Relaxed structures: Ca5Ir2Bi

One point defect at a time was put into Ca5Ir2Bi: Ir-on-Ca antisite (14-fold site); Ir vacancy. The perfect cell has 32 atoms. Its lattice was held, and the atoms relaxed.

Ca5Ir2Bi (Fmmm), relaxed in r2SCAN (VASP):
{"group": "Fmmm", "cell": {"a": 10.922, "b": 10.922, "c": 14.907}, "sites": [["Bi", "8f", 0.25, 0.25, 0.25], ["Ca", "8e", 0.25, 0.25, 0], ["Ca", "16m", 0, 0.1752, 0.372], ["Ca", "16n", 0.1752, 0, 0.1278], ["Ir", "8g", 0.1176, 0, 0.5], ["Ir", "8h", 0, 0.1176, 0]]}

Ca5Ir2Bi (Fmmm), relaxed in PBEsol (VASP):
{"group": "Fmmm", "cell": {"a": 10.816, "b": 10.816, "c": 14.692}, "sites": [["Bi", "8f", 0.25, 0.25, 0.25], ["Ca", "8e", 0.25, 0.25, 0], ["Ca", "16m", 0, 0.1737, 0.3716], ["Ca", "16n", 0.1737, 0, 0.1283], ["Ir", "8g", 0.1191, 0, 0.5], ["Ir", "8h", 0, 0.1191, 0]]}

A neutral Ir-on-Ca antisite (14-fold site) in Ca5Ir2Bi (Fmmm), 32-atom cell, relaxed in r2SCAN (VASP):
{"group": "C2/m", "cell": {"a": 10.922, "b": 14.907, "c": 10.922, "beta": 90.0}, "sites": [["Bi", "4g", 0, 0.2727, 0], ["Bi", "4h", 0, 0.248, 0.5], ["Ca", "2b", 0, 0.5, 0], ["Ca", "2c", 0, 0, 0.5], ["Ca", "2d", 0, 0.5, 0.5], ["Ca", "8j", 0.0624, 0.1353, 0.2377], ["Ca", "8j", 0.0784, 0.3773, 0.746], ["Ca", "8j", 0.2315, 0.1271, 0.9369], ["Ca", "8j", 0.2484, 0.3738, 0.4235], ["Ir", "2a", 0, 0, 0], ["Ir", "4i", 0.1216, 0, 0.7806], ["Ir", "4i", 0.1438, 0.5, 0.2508], ["Ir", "4i", 0.2039, 0, 0.1313], ["Ir", "4i", 0.2447, 0, 0.3609]]}

A neutral Ir-on-Ca antisite (14-fold site) in Ca5Ir2Bi (Fmmm), 32-atom cell, relaxed in PBEsol (VASP):
{"group": "C2/m", "cell": {"a": 10.816, "b": 14.692, "c": 10.816, "beta": 90.0}, "sites": [["Bi", "4g", 0, 0.2723, 0], ["Bi", "4h", 0, 0.2488, 0.5], ["Ca", "2b", 0, 0.5, 0], ["Ca", "2c", 0, 0, 0.5], ["Ca", "2d", 0, 0.5, 0.5], ["Ca", "8j", 0.0641, 0.1374, 0.2389], ["Ca", "8j", 0.081, 0.377, 0.746], ["Ca", "8j", 0.2311, 0.1273, 0.9361], ["Ca", "8j", 0.2487, 0.3729, 0.4203], ["Ir", "2a", 0, 0, 0], ["Ir", "4i", 0.1182, 0, 0.7802], ["Ir", "4i", 0.1434, 0.5, 0.2492], ["Ir", "4i", 0.2031, 0, 0.133], ["Ir", "4i", 0.2442, 0, 0.3646]]}

A neutral Ir vacancy in Ca5Ir2Bi (Fmmm), 32-atom cell, relaxed in r2SCAN (VASP) (doubtful: the result may have an error that comes from the set-up or the analysis):
{"group": "Cmm2", "cell": {"a": 10.922, "b": 14.907, "c": 10.922}, "sites": [["Bi", "4c", 0.25, 0.25, 0.5023], ["Bi", "4c", 0.25, 0.25, 0.9924], ["Ca", "4d", 0.2412, 0, 0.006], ["Ca", "4d", 0.2479, 0, 0.4966], ["Ca", "4e", 0, 0.1281, 0.5748], ["Ca", "4e", 0, 0.1289, 0.9223], ["Ca", "4e", 0, 0.3625, 0.0921], ["Ca", "4e", 0, 0.3733, 0.4276], ["Ca", "8f", 0.1736, 0.1303, 0.251], ["Ca", "8f", 0.1748, 0.3744, 0.7443], ["Ir", "2a", 0, 0, 0.1325], ["Ir", "2a", 0, 0, 0.3671], ["Ir", "2b", 0, 0.5, 0.6326], ["Ir", "4d", 0.1168, 0.5, 0.2446], ["Ir", "4d", 0.1192, 0, 0.7502]]}

A neutral Ir vacancy in Ca5Ir2Bi (Fmmm), 32-atom cell, relaxed in PBEsol (VASP) (doubtful: the result may have an error that comes from the set-up or the analysis):
{"group": "Cmm2", "cell": {"a": 10.816, "b": 14.692, "c": 10.816}, "sites": [["Bi", "4c", 0.25, 0.25, 0.501], ["Bi", "4c", 0.25, 0.25, 0.994], ["Ca", "4d", 0.2412, 0, 0.0051], ["Ca", "4d", 0.2476, 0, 0.4973], ["Ca", "4e", 0, 0.1287, 0.5768], ["Ca", "4e", 0, 0.1293, 0.9206], ["Ca", "4e", 0, 0.3628, 0.0929], ["Ca", "4e", 0, 0.3731, 0.4268], ["Ca", "8f", 0.1723, 0.1301, 0.2509], ["Ca", "8f", 0.1729, 0.3738, 0.7445], ["Ir", "2a", 0, 0, 0.1307], ["Ir", "2a", 0, 0, 0.3687], ["Ir", "2b", 0, 0.5, 0.631], ["Ir", "4d", 0.1185, 0.5, 0.245], ["Ir", "4d", 0.1207, 0, 0.7502]]}
